Relaxed point defects in Sr4Al6O12Se (I-43m)

Each is one defect in a periodic cell, named by the atoms that it adds and removes. Nearby atoms may have rearranged, and its site needn't be the most stable one. Unless it was free, the lattice is the bulk crystal's, which may come from another functional.

O in place of one Al atom (Al23O49Se4Sr16, charge +1), relaxed in r2SCAN:
92
Lattice="-9.3192 -9.3192 0 -9.3192 0 -9.3192 0 -9.3192 -9.3192" pbc="T T T"
Sr -16.774 -16.783 -16.959
Sr -11.141 -11.126 -16.831
O -10.815 -10.772 -14.419
O -7.782 -7.854 -14.42
Al -11.641 -9.283 -14.078
Al -9.233 -6.963 -14.083
Al -9.37 -11.657 -14.008
Al -6.99 -9.349 -13.988
Se -13.945 -14.06 -13.878
O -10.726 -7.822 -13.766
O -7.989 -10.709 -13.554
O -9.852 -12.559 -12.598
O -12.571 -9.609 -12.642
O -8.942 -6.084 -12.602
O -6.111 -8.961 -12.524
Sr -12.219 -12.067 -12.216
Sr -6.497 -6.525 -12.161
Al -9.278 -13.964 -11.73
Al -13.991 -9.264 -11.667
Al -9.353 -4.676 -11.651
Al -4.68 -9.358 -11.603
Sr -11.122 -7.521 -11.259
O -7.669 -13.471 -11.225
Sr -7.599 -11.075 -11.157
Sr -11.08 -16.766 -11.137
Sr -16.828 -11.167 -11.047
O -14.355 -10.779 -10.853
O -4.211 -7.891 -10.774
O -10.844 -5.078 -10.813
O -10.579 -14.4 -10.656
O -13.433 -7.97 -10.65
O -7.922 -4.304 -10.742
O -5.203 -10.734 -10.639
O -12.516 -12.549 -9.79
O -6.076 -6.105 -9.737
Al -13.963 -11.662 -9.386
Al -11.582 -13.942 -9.324
Al -4.756 -11.691 -9.279
Se -0.03 -9.324 -9.311
Se -9.362 -9.234 -9.34
Al -13.995 -7.092 -9.254
Al -4.621 -6.982 -9.34
Al -11.718 -4.695 -9.336
Al -6.989 -4.681 -9.327
O -6.115 -3.205 -8.988
O -6.957 -13.682 -8.931
O -3.18 -6.066 -8.918
O -12.635 -6.077 -8.838
O -6.368 -12.406 -8.621
O -10.732 -4.191 -7.995
O -10.657 -13.465 -7.907
O -13.569 -10.791 -7.932
O -5.068 -7.918 -7.938
O -7.853 -5.062 -7.854
O -4.358 -10.871 -7.802
O -7.546 -14.171 -7.733
O -14.322 -7.906 -7.735
Sr -11.143 -11.019 -7.481
Sr -7.495 -7.51 -7.518
Al -9.239 -13.838 -7
Al -13.988 -9.415 -6.95
Al -4.657 -9.326 -7.009
Al -9.355 -4.664 -7.031
Sr -2.719 -6.507 -6.531
Sr -6.492 -2.941 -6.522
Sr -12.252 -6.593 -6.436
O -9.502 -15.388 -6.263
O -3.136 -8.932 -6.26
Sr -6.365 -12.076 -6.103
O -12.527 -9.06 -6.081
O -9.812 -6.099 -6.147
O -8.945 -3.219 -6.131
O -6.092 -0.553 -6.067
O -8.812 -12.493 -6.024
O -6.018 -9.656 -5.981
O -8.009 -7.953 -5.151
O -10.703 -10.751 -5.035
Se -4.565 -4.718 -4.768
Al -9.403 -7.011 -4.709
Al -9.269 -11.608 -4.591
Al -11.676 -9.377 -4.599
Al -6.991 -9.238 -4.589
O -10.864 -7.874 -4.259
O -7.788 -10.76 -4.182
O -8.992 -6.147 -3.26
O -6.127 -8.755 -3.16
O -0.397 -3.194 -3.174
O -3.263 -0.533 -3.182
Sr -2.851 -2.946 -2.855
Sr -6.54 -6.262 -2.708
O -6.294 -6.571 -0.36
O -3.414 -3.334 -0.447
